Relaxed structures from a DFT study of interstitial F at the coincidence interface of Si-terminated CoSi2(111) with N-terminated WC-type TaN(0001)

They can include metastable forms and reference structures, such as a clean host or a free molecule. Learned potentials proposed many of the starting structures, and made any amorphous part.

A periodic cell (Co35FN48Si70Ta36), relaxed in r2SCAN with the first 45 atoms held:
190
Lattice="9.3964 3.255 0 -7.5171 6.51 0 -0.7754 0.2275 25.0582" pbc="T T T"
Ta 1.243 6.477 20.294
Ta -1.62 7.061 20.345
Ta -4.402 7.584 20.32
Ta 0.317 9.251 20.282
Ta 0.34 1.654 20.4
Ta -2.516 2.176 20.389
Ta 5.021 3.206 20.403
Ta 2.19 3.766 20.399
Ta -0.641 4.386 20.411
Ta -3.502 4.877 20.402
Ta -6.312 5.417 20.385
Ta 4.037 5.917 20.4
N -1.221 1.073 21.616
N 5.325 4.849 21.649
N 1.466 8.096 21.562
N -2.223 3.815 21.657
N -5.101 4.271 21.656
N -0.349 6.086 21.668
N -5.903 7.038 21.727
N -1.121 8.677 21.718
N 3.455 2.626 21.77
N 0.604 3.313 21.799
N 2.375 5.402 21.755
N -3.159 6.54 21.75
Si 0.085 7.573 22.545
Si -4.241 7.507 22.83
Si 1.646 4.193 22.98
Si -0.588 0.895 23.198
Si -2.207 4.074 23.346
Si 5.314 4.475 23.313
Si 3.679 7.435 23.266
Co -2.213 6.383 23.612
Co -6.064 6.495 23.664
Co 6.92 2.899 23.793
Co 3.489 3.047 23.754
Co 1.75 6.306 23.801
Co -0.223 3.015 23.899
Co -4.011 3.235 24.411
Si -0.274 5.268 24.539
Si -4.089 5.486 24.519
Si 1.522 8.485 24.531
Si -2.158 1.924 24.7
Si 1.625 2.029 24.684
Si 3.479 5.184 24.723
Si -2.314 8.387 24.719
Si 7.9 2.759 1.045
Si -1.413 6.04 0.983
Si -5.238 6.076 0.983
Si 2.315 6.056 1.026
Si 0.442 2.792 1.101
Si 4.182 2.799 1.088
Si 6.016 5.95 1.454
Co -3.33 4.935 1.695
Co 0.421 4.973 1.772
Co 2.294 8.234 1.755
Co -1.45 1.663 1.882
Co 2.317 1.683 1.853
Co 4.124 4.928 1.927
Co -1.489 8.18 1.868
Si 0.436 0.611 2.615
Si -1.439 3.884 2.614
Si 2.247 3.855 2.629
Si -3.357 7.091 2.612
Si 0.424 7.132 2.563
Si 4.133 7.161 2.611
Si 6.037 3.811 2.7
Si 2.251 1.707 4.143
Si -3.368 4.963 4.072
Si 0.381 4.959 4.097
Si 2.278 8.24 4.094
Si -1.523 1.691 4.175
Si 4.122 4.954 4.198
Si -1.508 8.225 4.161
Co 0.405 7.143 4.834
Co 0.363 0.643 4.915
Co -1.511 3.86 4.896
Co 2.231 3.862 4.913
Co -3.396 7.136 4.896
Co 4.164 7.148 4.892
Co 5.988 3.882 4.997
Si -1.482 6.052 5.541
Si 2.266 6.063 5.611
Si 0.354 2.8 5.713
Si 4.111 2.805 5.715
Si -5.284 6.054 5.65
Si 6.009 6.051 5.745
Si 0.369 9.299 5.655
Si 0.374 7.179 7.102
Si 0.263 0.661 7.191
Si -1.531 3.873 7.164
Si 2.219 3.902 7.154
Si 4.112 7.143 7.162
Si -3.462 7.213 7.155
Si 5.955 3.911 7.274
Co -1.55 6.13 7.789
Co 2.258 6.069 7.902
Co -5.399 6.086 7.98
Co 0.316 9.295 7.973
Co 0.335 2.866 8.114
Co 4.036 2.851 8.108
Co -3.391 2.845 8.16
Si -3.424 5.088 8.389
Si 0.32 5.083 8.461
Si 2.175 1.667 8.571
Si -1.56 8.199 8.733
Si 2.139 8.161 8.736
Si -1.526 1.633 8.826
Si 4.088 5.011 8.81
Co 2.264 3.396 10.011
Si -1.511 5.892 10.043
Si -5.391 5.683 10.153
Si 2.166 5.919 10.19
Si 0.293 9.077 10.227
Si 0.247 2.452 10.413
Si 4.332 2.783 10.377
Si 6.005 5.67 10.409
Co -3.378 4.641 10.472
Co 0.297 4.67 10.599
Co -1.563 8.006 11.068
Co 2.096 7.971 11.108
Co -1.471 1.345 11.202
Co 3.991 4.945 11.229
F -4.81 7.102 11.164
Si -1.647 3.73 11.591
Si -3.191 6.551 11.623
Si 0.177 6.639 11.66
Si 4.257 7.141 11.658
Si 6.033 3.642 12.022
Si 2.159 3.642 12.271
Si -7.413 6.587 12.328
N 1.626 8.223 13.138
N -1.287 8.744 13.13
N -1.196 1.026 13.18
N 5.327 4.752 13.193
N 2.511 5.246 13.224
N -0.259 6.035 13.229
N 3.314 2.714 13.302
N 0.73 3.263 13.302
N -2.108 3.793 13.256
N -5.001 4.29 13.307
N -3.189 6.49 13.297
N -6.062 7.024 13.302
Ta -2.498 2.149 14.512
Ta -0.589 4.369 14.53
Ta 4.082 5.897 14.532
Ta 1.305 6.513 14.501
Ta -1.57 7.061 14.51
Ta -4.438 7.577 14.54
Ta 0.291 9.193 14.526
Ta 0.302 1.661 14.598
Ta 4.946 3.204 14.569
Ta -3.429 4.845 14.552
Ta -6.243 5.389 14.59
Ta 2.188 3.788 14.732
N -1.271 1.081 16.023
N -2.185 3.78 16.013
N -5.004 4.304 16.031
N 5.321 4.856 16.027
N -0.307 5.971 15.997
N -3.142 6.492 16.008
N 1.565 8.125 16.013
N -1.266 8.664 16.007
N 3.437 2.681 16.085
N 0.603 3.258 16.091
N 2.519 5.433 16.06
N -5.974 7.045 16.051
Ta 1.244 6.505 17.435
Ta -1.58 7.04 17.433
Ta 0.302 9.217 17.43
Ta 0.296 1.624 17.485
Ta -2.516 2.166 17.461
Ta 5.007 3.242 17.473
Ta 2.183 3.789 17.516
Ta -0.646 4.34 17.471
Ta -3.455 4.865 17.463
Ta -6.271 5.409 17.463
Ta 4.072 5.953 17.475
Ta -4.398 7.573 17.46
N 1.554 8.13 18.848
N -1.257 1.101 18.886
N 3.446 2.7 18.911
N 0.608 3.266 18.929
N -2.209 3.804 18.92
N -5.037 4.323 18.915
N 5.318 4.862 18.917
N 2.498 5.407 18.897
N -0.337 5.972 18.869
N -3.151 6.489 18.884
N -5.975 7.039 18.902
N -1.262 8.668 18.87

A periodic cell (Co35FN48Si70Ta36), relaxed in r2SCAN with the first 45 atoms held:
190
Lattice="9.3964 3.255 0 -7.5171 6.51 0 -0.7754 0.2275 25.0582" pbc="T T T"
Ta 1.243 6.477 20.294
Ta -1.62 7.061 20.345
Ta -4.402 7.584 20.32
Ta 0.317 9.251 20.282
Ta 0.34 1.654 20.4
Ta -2.516 2.176 20.389
Ta 5.021 3.206 20.403
Ta 2.19 3.766 20.399
Ta -0.641 4.386 20.411
Ta -3.502 4.877 20.402
Ta -6.312 5.417 20.385
Ta 4.037 5.917 20.4
N -1.221 1.073 21.616
N 5.325 4.849 21.649
N 1.466 8.096 21.562
N -2.223 3.815 21.657
N -5.101 4.271 21.656
N -0.349 6.086 21.668
N -5.903 7.038 21.727
N -1.121 8.677 21.718
N 3.455 2.626 21.77
N 0.604 3.313 21.799
N 2.375 5.402 21.755
N -3.159 6.54 21.75
Si 0.085 7.573 22.545
Si -4.241 7.507 22.83
Si 1.646 4.193 22.98
Si -0.588 0.895 23.198
Si -2.207 4.074 23.346
Si 5.314 4.475 23.313
Si 3.679 7.435 23.266
Co -2.213 6.383 23.612
Co -6.064 6.495 23.664
Co 6.92 2.899 23.793
Co 3.489 3.047 23.754
Co 1.75 6.306 23.801
Co -0.223 3.015 23.899
Co -4.011 3.235 24.411
Si -0.274 5.268 24.539
Si -4.089 5.486 24.519
Si 1.522 8.485 24.531
Si -2.158 1.924 24.7
Si 1.625 2.029 24.684
Si 3.479 5.184 24.723
Si -2.314 8.387 24.719
Si -5.202 6.045 0.988
Si -1.37 6.003 0.977
Si 2.355 6.024 1.026
Si 0.418 9.229 1.042
Si 0.488 2.753 1.104
Si 4.216 2.766 1.088
Si 6.096 5.894 1.448
Co -3.277 4.881 1.682
Co 0.478 4.936 1.771
Co 2.331 8.196 1.755
Co -1.381 1.608 1.891
Co 2.368 1.646 1.861
Co 4.18 4.894 1.917
Co -1.451 8.128 1.862
Si 0.503 0.559 2.638
Si -1.367 3.834 2.606
Si 2.311 3.81 2.647
Si -3.304 7.027 2.617
Si 0.468 7.086 2.581
Si 4.19 7.122 2.576
Si 6.098 3.751 2.667
Si -3.258 4.866 4.063
Si 0.487 4.885 4.098
Si 2.363 8.157 4.095
Si -1.397 1.596 4.177
Si 2.358 1.632 4.154
Si 4.219 4.861 4.185
Si -1.425 8.107 4.156
Co 4.257 7.065 4.841
Co 0.493 0.546 4.945
Co -1.367 3.778 4.886
Co 2.342 3.791 4.946
Co 6.092 3.765 4.928
Co -3.313 7.008 4.909
Co 0.498 7.052 4.864
Si 6.139 5.947 5.63
Si -1.391 5.958 5.596
Si 2.372 5.978 5.637
Si 0.48 9.217 5.641
Si 0.497 2.694 5.733
Si 4.222 2.673 5.694
Si -5.181 5.947 5.71
Si -1.352 3.714 7.15
Si 4.283 7.011 7.063
Si 0.491 7.083 7.126
Si 0.493 0.538 7.224
Si 2.408 3.772 7.203
Si 6.083 3.751 7.189
Si -3.34 7.022 7.178
Co -1.411 5.948 7.897
Co 6.153 5.911 7.946
Co 0.459 9.233 7.927
Co 4.207 2.62 8.046
Co 2.461 6.024 7.969
Co -5.234 5.863 8.112
Co 0.546 2.714 8.164
Si -3.226 4.845 8.417
Si 0.544 4.94 8.439
Si 4.251 4.768 8.715
Si -1.408 8.115 8.723
Si -1.36 1.599 8.765
Si 2.192 8.099 8.841
Si 2.411 1.522 8.892
Co 4.548 7.025 9.519
Si -1.205 5.918 10.052
Si 0.345 9.254 10.139
Si 6.227 5.69 10.228
Si 2.268 5.884 10.225
Si 4.271 2.639 10.348
Si 0.592 2.263 10.404
Si -5.526 5.899 10.358
Co 0.507 4.494 10.586
Co 4.24 4.923 10.975
F -2.699 5.286 11.029
Co -1.267 7.971 11.052
Co -1.426 1.476 11.175
Co 1.778 7.933 11.225
Co 2.467 1.337 11.399
Si -3.106 6.878 11.683
Si 3.877 7.111 11.674
Si 0.275 6.349 11.793
Si 6.043 3.698 11.971
Si -0.793 3.477 12.142
Si 2.389 3.984 12.055
Si -7.457 6.609 12.294
N -1.275 8.788 13.091
N -1.214 1.069 13.159
N 3.244 2.774 13.154
N -5.027 4.315 13.229
N 5.31 4.803 13.151
N -6.041 7.082 13.172
N 1.584 8.255 13.189
N 0.509 3.277 13.34
N -2.099 3.802 13.254
N 2.423 5.335 13.281
N -0.313 6.006 13.348
N -3.144 6.5 13.309
Ta -2.532 2.165 14.518
Ta 4.923 3.233 14.515
Ta -3.446 4.861 14.514
Ta 4.057 5.922 14.52
Ta -1.594 7.104 14.544
Ta -4.456 7.606 14.514
Ta 0.272 9.229 14.531
Ta 0.282 1.653 14.615
Ta 2.112 3.789 14.647
Ta -6.25 5.413 14.56
Ta 1.269 6.544 14.564
Ta -0.652 4.398 14.663
N -1.288 1.097 16.032
N 3.405 2.703 16.035
N -2.224 3.794 16.04
N -5.022 4.32 16.008
N 5.295 4.871 16.008
N 2.492 5.426 16.046
N -0.328 6.008 16.046
N -3.163 6.511 15.999
N -5.973 7.056 16.033
N 1.554 8.151 16.017
N -1.291 8.696 16.008
N 0.582 3.26 16.099
Ta -1.598 7.06 17.447
Ta -4.41 7.589 17.447
Ta 0.288 9.231 17.433
Ta 0.286 1.63 17.489
Ta -2.535 2.174 17.466
Ta 4.986 3.256 17.455
Ta 2.17 3.796 17.496
Ta -0.661 4.349 17.503
Ta -3.474 4.878 17.46
Ta -6.28 5.421 17.454
Ta 4.055 5.962 17.465
Ta 1.236 6.516 17.451
N 1.55 8.139 18.848
N -1.266 1.107 18.887
N 3.437 2.707 18.901
N 0.606 3.269 18.931
N -2.223 3.809 18.925
N -5.045 4.328 18.909
N 5.307 4.867 18.913
N 2.493 5.408 18.894
N -0.346 5.983 18.88
N -3.162 6.498 18.882
N -5.979 7.044 18.898
N -1.274 8.681 18.867

A periodic cell (Co35N48Si70Ta36), relaxed in r2SCAN with the first 45 atoms held:
189
Lattice="9.3964 3.255 0 -7.5171 6.51 0 -0.7754 0.2275 25.0582" pbc="T T T"
Ta 1.243 6.477 20.294
Ta -1.62 7.061 20.345
Ta -4.402 7.584 20.32
Ta 0.317 9.251 20.282
Ta 0.34 1.654 20.4
Ta -2.516 2.176 20.389
Ta 5.021 3.206 20.403
Ta 2.19 3.766 20.399
Ta -0.641 4.386 20.411
Ta -3.502 4.877 20.402
Ta -6.312 5.417 20.385
Ta 4.037 5.917 20.4
N -1.221 1.073 21.616
N 5.325 4.849 21.649
N 1.466 8.096 21.562
N -2.223 3.815 21.657
N -5.101 4.271 21.656
N -0.349 6.086 21.668
N -5.903 7.038 21.727
N -1.121 8.677 21.718
N 3.455 2.626 21.77
N 0.604 3.313 21.799
N 2.375 5.402 21.755
N -3.159 6.54 21.75
Si 0.085 7.573 22.545
Si -4.241 7.507 22.83
Si 1.646 4.193 22.98
Si -0.588 0.895 23.198
Si -2.207 4.074 23.346
Si 5.314 4.475 23.313
Si 3.679 7.435 23.266
Co -2.213 6.383 23.612
Co -6.064 6.495 23.664
Co 6.92 2.899 23.793
Co 3.489 3.047 23.754
Co 1.75 6.306 23.801
Co -0.223 3.015 23.899
Co -4.011 3.235 24.411
Si -0.274 5.268 24.539
Si -4.089 5.486 24.519
Si 1.522 8.485 24.531
Si -2.158 1.924 24.7
Si 1.625 2.029 24.684
Si 3.479 5.184 24.723
Si -2.314 8.387 24.719
Si -5.192 6.049 0.993
Si -1.359 6.008 0.981
Si 2.366 6.028 1.032
Si 0.429 9.231 1.046
Si 0.499 2.757 1.109
Si 4.226 2.77 1.093
Si 6.116 5.898 1.452
Co -3.264 4.887 1.689
Co 0.491 4.941 1.778
Co 2.344 8.2 1.765
Co -1.363 1.608 1.902
Co 2.381 1.651 1.87
Co 4.197 4.9 1.925
Co -1.438 8.134 1.869
Si -1.351 3.836 2.619
Si -3.289 7.034 2.631
Si 0.482 7.092 2.597
Si 4.207 7.126 2.593
Si 0.522 0.564 2.658
Si 2.327 3.816 2.659
Si 6.114 3.757 2.684
Si -3.233 4.874 4.075
Si 0.512 4.892 4.112
Si 2.391 8.166 4.111
Si -1.369 1.602 4.196
Si 2.383 1.642 4.169
Si 4.246 4.873 4.201
Si -1.397 8.119 4.168
Co -1.344 3.784 4.903
Co -3.285 7.016 4.924
Co 0.527 7.06 4.882
Co 4.285 7.078 4.863
Co 0.524 0.553 4.972
Co 2.366 3.802 4.964
Co 6.119 3.778 4.954
Si -1.364 5.966 5.606
Si -3.23 2.706 5.669
Si 4.249 2.681 5.72
Si -5.147 5.958 5.746
Si 2.408 5.992 5.667
Si 0.507 9.225 5.665
Si 0.519 2.705 5.763
Si 4.341 7.045 7.096
Si -1.334 3.745 7.176
Si 2.439 3.787 7.228
Si 6.123 3.768 7.223
Si -3.293 7.013 7.205
Si 0.554 7.097 7.154
Si 0.532 0.545 7.258
Co -1.343 5.976 7.878
Co -3.203 2.686 7.992
Co 2.521 6.033 8
Co 0.501 9.236 7.955
Co 4.245 2.629 8.067
Co 0.571 2.727 8.19
Co -5.168 5.886 8.155
Si 0.575 4.969 8.464
Si -3.139 4.892 8.638
Si -1.332 1.6 8.791
Si 4.296 4.764 8.755
Si -1.371 8.094 8.758
Si 2.441 1.55 8.899
Si 2.256 8.116 8.883
Co 4.55 7.014 9.53
Si -1.391 5.831 10.13
Si 2.276 5.857 10.248
Si 0.372 9.229 10.159
Si 6.276 5.747 10.264
Si 0.628 2.267 10.43
Si 4.285 2.635 10.386
Si -5.329 5.928 10.396
Co 0.475 4.493 10.59
Co 4.281 4.937 11.012
Co -1.267 8 11.085
Co -1.398 1.463 11.184
Co 1.797 7.908 11.243
Co 2.494 1.418 11.481
Si -3.13 6.706 11.558
Si 3.883 7.114 11.683
Si 0.257 6.355 11.76
Si 6.069 3.697 11.981
Si 2.391 3.98 12.035
Si -0.84 3.489 12.117
Si -7.46 6.597 12.295
N 3.234 2.759 13.144
N 5.304 4.801 13.142
N -1.275 8.78 13.094
N -1.227 1.062 13.162
N -2.125 3.808 13.239
N -5.035 4.311 13.241
N -3.139 6.486 13.241
N -6.054 7.094 13.17
N 1.586 8.251 13.195
N 0.487 3.282 13.325
N 2.422 5.326 13.278
N -0.311 6.003 13.328
Ta -2.54 2.165 14.516
Ta 4.918 3.228 14.51
Ta -3.454 4.864 14.502
Ta 4.049 5.918 14.521
Ta -1.604 7.1 14.516
Ta -4.456 7.598 14.491
Ta 0.266 9.227 14.533
Ta 0.274 1.655 14.609
Ta 2.104 3.784 14.635
Ta -0.661 4.398 14.65
Ta -6.256 5.413 14.565
Ta 1.262 6.541 14.554
N -1.294 1.097 16.029
N 3.4 2.7 16.025
N -2.23 3.794 16.034
N -5.028 4.319 16.007
N 5.29 4.869 16.005
N 2.486 5.422 16.04
N -0.333 6.006 16.036
N -3.166 6.509 15.982
N -5.976 7.056 16.027
N 1.55 8.149 16.015
N -1.297 8.691 16
N 0.576 3.26 16.091
Ta 1.232 6.514 17.446
Ta -1.601 7.058 17.438
Ta -4.413 7.588 17.439
Ta 0.284 9.23 17.431
Ta 0.283 1.629 17.485
Ta -2.539 2.173 17.463
Ta 4.982 3.254 17.451
Ta 2.167 3.794 17.491
Ta -0.664 4.348 17.497
Ta -3.477 4.878 17.456
Ta -6.284 5.421 17.453
Ta 4.051 5.96 17.463
N 1.548 8.137 18.846
N -1.267 1.107 18.886
N 3.435 2.706 18.898
N 0.604 3.268 18.928
N -2.225 3.809 18.922
N -5.047 4.328 18.908
N 5.305 4.866 18.912
N 2.49 5.407 18.891
N -0.348 5.983 18.876
N -3.163 6.498 18.878
N -5.979 7.044 18.895
N -1.276 8.68 18.864

A periodic cell (Co35FN48Si70Ta36), relaxed in r2SCAN with the first 45 atoms held:
190
Lattice="9.3964 3.255 0 -7.5171 6.51 0 -0.7754 0.2275 25.0582" pbc="T T T"
Ta 1.243 6.477 20.294
Ta -1.62 7.061 20.345
Ta -4.402 7.584 20.32
Ta 0.317 9.251 20.282
Ta 0.34 1.654 20.4
Ta -2.516 2.176 20.389
Ta 5.021 3.206 20.403
Ta 2.19 3.766 20.399
Ta -0.641 4.386 20.411
Ta -3.502 4.877 20.402
Ta -6.312 5.417 20.385
Ta 4.037 5.917 20.4
N -1.221 1.073 21.616
N 5.325 4.849 21.649
N 1.466 8.096 21.562
N -2.223 3.815 21.657
N -5.101 4.271 21.656
N -0.349 6.086 21.668
N -5.903 7.038 21.727
N -1.121 8.677 21.718
N 3.455 2.626 21.77
N 0.604 3.313 21.799
N 2.375 5.402 21.755
N -3.159 6.54 21.75
Si 0.085 7.573 22.545
Si -4.241 7.507 22.83
Si 1.646 4.193 22.98
Si -0.588 0.895 23.198
Si -2.207 4.074 23.346
Si 5.314 4.475 23.313
Si 3.679 7.435 23.266
Co -2.213 6.383 23.612
Co -6.064 6.495 23.664
Co 6.92 2.899 23.793
Co 3.489 3.047 23.754
Co 1.75 6.306 23.801
Co -0.223 3.015 23.899
Co -4.011 3.235 24.411
Si -0.274 5.268 24.539
Si -4.089 5.486 24.519
Si 1.522 8.485 24.531
Si -2.158 1.924 24.7
Si 1.625 2.029 24.684
Si 3.479 5.184 24.723
Si -2.314 8.387 24.719
Si -5.229 6.01 0.978
Si -1.394 5.973 0.974
Si 2.335 5.982 1.024
Si 0.399 9.192 1.039
Si 0.469 2.708 1.102
Si 4.203 2.728 1.087
Si 6.051 5.846 1.438
Co -3.32 4.839 1.664
Co 2.307 8.146 1.746
Co 0.452 4.891 1.763
Co -1.413 1.569 1.881
Co 2.35 1.602 1.855
Co 4.148 4.845 1.923
Co -1.469 8.085 1.867
Si 0.475 0.507 2.599
Si -1.41 3.801 2.551
Si 2.281 3.76 2.625
Si -3.328 6.974 2.621
Si 0.443 7.032 2.583
Si 4.154 7.063 2.597
Si 6.068 3.703 2.671
Si -3.351 4.796 4.047
Si 2.326 1.525 4.146
Si 0.435 4.796 4.089
Si 2.302 8.046 4.08
Si -1.459 1.493 4.163
Si 4.176 4.775 4.191
Si -1.46 8.015 4.158
Co -1.477 3.706 4.799
Co 0.448 0.414 4.879
Co 2.311 3.695 4.911
Co 6.041 3.667 4.939
Co -3.337 6.921 4.918
Co 0.45 6.943 4.874
Co 4.164 6.967 4.881
Si 0.409 2.607 5.537
Si -1.435 5.847 5.615
Si 6.053 5.866 5.599
Si 0.433 9.1 5.629
Si 4.166 2.571 5.719
Si -5.21 5.843 5.699
Si 2.304 5.848 5.688
Si 0.45 0.34 7.145
Si -1.455 3.623 7.059
Si 0.455 6.901 7.15
Si 2.31 3.609 7.184
Si 6.022 3.571 7.199
Si -3.328 6.897 7.197
Si 4.136 6.859 7.169
Co 0.382 2.522 7.778
Co -1.395 5.779 7.926
Co 6.046 5.751 7.89
Co 0.445 9.062 7.92
Co 2.275 5.75 8.045
Co 4.145 2.512 8.114
Co -5.209 5.754 8.06
Si -3.279 4.651 8.406
Si -1.5 1.458 8.638
Si 2.211 1.428 8.706
Si 0.437 4.627 8.722
Si -1.402 7.931 8.708
Si 4.175 4.735 8.762
Si 2.234 7.904 8.77
Si 0.336 2.441 9.901
Si -1.378 5.708 10.145
Si 0.426 9.202 10.128
Si 6.092 5.795 10.162
Si 4.628 2.733 10.267
Si 2.283 5.634 10.329
Si -5.593 5.785 10.306
Co -3.517 4.849 10.539
Co -1.152 7.9 11.018
Co -1.325 1.512 11.105
Co 4.312 4.804 11.092
Co 1.882 7.796 11.127
Co 1.51 1.259 11.222
F 3.474 1.536 11.238
Co 0.382 4.133 11.222
Si -1.838 3.75 11.634
Si -3.012 6.663 11.63
Si 4.127 7.066 11.637
Si 0.302 6.328 11.76
Si 6.178 3.709 12.035
Si 2.402 3.966 12.272
Si -7.489 6.517 12.31
N -1.228 1.071 13.107
N 5.321 4.81 13.148
N -1.253 8.792 13.106
N 0.694 3.415 13.241
N -6.041 7.115 13.164
N 1.607 8.232 13.165
N 3.313 2.841 13.329
N -2.183 3.84 13.294
N -5.037 4.302 13.274
N -0.277 6.05 13.334
N -3.168 6.562 13.29
N 2.484 5.374 13.372
Ta 0.287 1.708 14.545
Ta -2.513 2.182 14.524
Ta -3.463 4.901 14.547
Ta -1.582 7.11 14.533
Ta -4.445 7.638 14.524
Ta 0.289 9.245 14.536
Ta 4.961 3.254 14.556
Ta -0.63 4.387 14.563
Ta -6.246 5.447 14.558
Ta 4.081 5.957 14.568
Ta 1.282 6.569 14.578
Ta 2.159 3.833 14.735
N -1.271 1.115 16.019
N -2.212 3.812 16.022
N -5.022 4.345 16.027
N 5.317 4.886 16.035
N -0.319 6.001 16.025
N -3.152 6.533 16.005
N -5.977 7.088 16.023
N 1.564 8.171 16.023
N -1.27 8.701 16.013
N 3.43 2.718 16.076
N 0.58 3.281 16.083
N 2.506 5.461 16.089
Ta -1.587 7.065 17.442
Ta 0.3 9.245 17.434
Ta 0.291 1.646 17.471
Ta -2.522 2.188 17.465
Ta 5 3.266 17.472
Ta 2.175 3.808 17.519
Ta -0.656 4.359 17.48
Ta -3.465 4.891 17.464
Ta -6.276 5.44 17.457
Ta 4.066 5.977 17.485
Ta 1.239 6.529 17.456
Ta -4.404 7.601 17.452
N -1.257 1.114 18.885
N 3.443 2.712 18.909
N 0.604 3.275 18.929
N -2.216 3.817 18.921
N -5.042 4.34 18.914
N 5.315 4.874 18.92
N 2.497 5.418 18.902
N -0.344 5.985 18.876
N -3.157 6.505 18.882
N -5.978 7.055 18.896
N 1.555 8.148 18.85
N -1.267 8.684 18.87

A periodic cell (Co35FN48Si70Ta36), relaxed in r2SCAN with the first 45 atoms held:
190
Lattice="9.3964 3.255 0 -7.5171 6.51 0 -0.7754 0.2275 25.0582" pbc="T T T"
Ta 1.243 6.477 20.294
Ta -1.62 7.061 20.345
Ta -4.402 7.584 20.32
Ta 0.317 9.251 20.282
Ta 0.34 1.654 20.4
Ta -2.516 2.176 20.389
Ta 5.021 3.206 20.403
Ta 2.19 3.766 20.399
Ta -0.641 4.386 20.411
Ta -3.502 4.877 20.402
Ta -6.312 5.417 20.385
Ta 4.037 5.917 20.4
N -1.221 1.073 21.616
N 5.325 4.849 21.649
N 1.466 8.096 21.562
N -2.223 3.815 21.657
N -5.101 4.271 21.656
N -0.349 6.086 21.668
N -5.903 7.038 21.727
N -1.121 8.677 21.718
N 3.455 2.626 21.77
N 0.604 3.313 21.799
N 2.375 5.402 21.755
N -3.159 6.54 21.75
Si 0.085 7.573 22.545
Si -4.241 7.507 22.83
Si 1.646 4.193 22.98
Si -0.588 0.895 23.198
Si -2.207 4.074 23.346
Si 5.314 4.475 23.313
Si 3.679 7.435 23.266
Co -2.213 6.383 23.612
Co -6.064 6.495 23.664
Co 6.92 2.899 23.793
Co 3.489 3.047 23.754
Co 1.75 6.306 23.801
Co -0.223 3.015 23.899
Co -4.011 3.235 24.411
Si -0.274 5.268 24.539
Si -4.089 5.486 24.519
Si 1.522 8.485 24.531
Si -2.158 1.924 24.7
Si 1.625 2.029 24.684
Si 3.479 5.184 24.723
Si -2.314 8.387 24.719
Si -1.382 6.012 0.979
Si 2.343 6.03 1.028
Si -5.212 6.052 0.986
Si 0.41 9.239 1.042
Si 0.47 2.759 1.105
Si 4.205 2.775 1.089
Si 6.067 5.906 1.45
Co -3.292 4.894 1.684
Co 0.46 4.938 1.774
Co 2.325 8.203 1.754
Co -1.405 1.617 1.895
Co 2.35 1.655 1.858
Co 4.159 4.9 1.929
Co -1.461 8.145 1.862
Si 0.482 0.57 2.634
Si -1.392 3.84 2.611
Si -3.32 7.044 2.609
Si 0.458 7.097 2.561
Si 4.176 7.127 2.606
Si 2.291 3.817 2.653
Si 6.075 3.768 2.694
Si -3.302 4.887 4.066
Si 0.456 4.888 4.102
Si 2.344 8.178 4.093
Si -1.441 1.608 4.186
Si 2.319 1.645 4.15
Si 4.182 4.89 4.203
Si -1.449 8.154 4.154
Co 0.478 7.077 4.826
Co 0.457 0.563 4.944
Co -1.425 3.779 4.893
Co -3.34 7.051 4.89
Co 4.222 7.092 4.885
Co 2.306 3.791 4.956
Co 6.05 3.807 4.979
Si -1.409 5.985 5.51
Si 2.338 5.994 5.635
Si 0.441 9.23 5.642
Si 0.449 2.709 5.742
Si 4.186 2.712 5.726
Si -5.208 5.975 5.715
Si 6.076 5.978 5.711
Si -3.349 7.1 7.145
Si 0.5 7.1 7.102
Si 0.426 0.548 7.22
Si -1.41 3.724 7.161
Si 2.337 3.771 7.224
Si 4.179 7.042 7.156
Si 6.04 3.805 7.254
Co -1.393 6.005 7.739
Co 2.355 5.973 7.937
Co 0.432 9.237 7.933
Co 4.162 2.678 8.134
Co -5.238 5.935 8.105
Co 6.041 5.997 8.093
Co 0.447 2.707 8.172
Si -3.222 4.958 8.295
Si 0.448 4.948 8.449
Si -1.394 8.07 8.694
Si -1.476 1.597 8.785
Si 2.278 1.575 8.794
Si 4.145 4.873 8.82
Si 2.228 8.07 8.798
Si -1.452 5.741 10.008
Si 0.342 9.145 10.143
Si 4.185 2.065 10.246
Si 2.241 5.808 10.212
Si -5.486 5.954 10.345
Si 0.524 2.225 10.439
Co -3.51 4.721 10.393
Si 5.965 5.72 10.355
Co 0.368 4.404 10.562
Co -1.251 7.783 11.014
Co -1.48 1.424 11.072
Co 1.888 7.883 11.185
F 4.7 3.294 11.259
Co 2.401 1.363 11.494
Co 4.002 5.163 11.469
Si -1.734 3.733 11.566
Si -3.192 6.548 11.593
Si 0.259 6.273 11.701
Si 4.135 7.258 11.659
Si 1.895 3.781 12.22
Si -7.443 6.589 12.233
Si 6.413 3.749 12.313
N -1.287 1.023 13.101
N -1.257 8.729 13.106
N 3.205 2.73 13.19
N -2.151 3.801 13.249
N 5.338 4.81 13.17
N 2.482 5.269 13.197
N -6.073 7.094 13.174
N 1.615 8.241 13.169
N -5.022 4.343 13.307
N -0.286 5.988 13.295
N -3.143 6.483 13.282
N 0.639 3.294 13.374
Ta 4.926 3.218 14.534
Ta -3.455 4.875 14.547
Ta 4.064 5.922 14.523
Ta 1.28 6.54 14.515
Ta -1.579 7.089 14.519
Ta -4.45 7.602 14.508
Ta 0.29 9.203 14.549
Ta 0.27 1.669 14.593
Ta -2.523 2.182 14.553
Ta -0.635 4.365 14.573
Ta -6.257 5.425 14.57
Ta 2.16 3.791 14.703
N -1.284 1.092 16.036
N -2.211 3.796 16.029
N -5.026 4.321 16.02
N 5.298 4.869 16.019
N 2.506 5.441 16.047
N -0.321 5.986 16.011
N -3.153 6.511 15.998
N -5.979 7.066 16.03
N 1.556 8.141 16.01
N -1.283 8.685 16.007
N 3.421 2.688 16.051
N 0.592 3.259 16.093
Ta 1.236 6.512 17.438
Ta -1.59 7.051 17.436
Ta -4.406 7.583 17.449
Ta 0.292 9.227 17.436
Ta 0.288 1.63 17.485
Ta -2.529 2.174 17.47
Ta 4.993 3.251 17.463
Ta 2.175 3.795 17.506
Ta -0.656 4.346 17.483
Ta -3.468 4.877 17.464
Ta -6.28 5.421 17.457
Ta 4.059 5.962 17.471
N 1.551 8.134 18.847
N -1.262 1.105 18.888
N 3.441 2.704 18.905
N 0.606 3.269 18.929
N -2.217 3.81 18.923
N -5.044 4.329 18.912
N 5.31 4.866 18.916
N 2.493 5.41 18.895
N -0.342 5.978 18.872
N -3.158 6.497 18.882
N -5.978 7.045 18.898
N -1.271 8.676 18.868
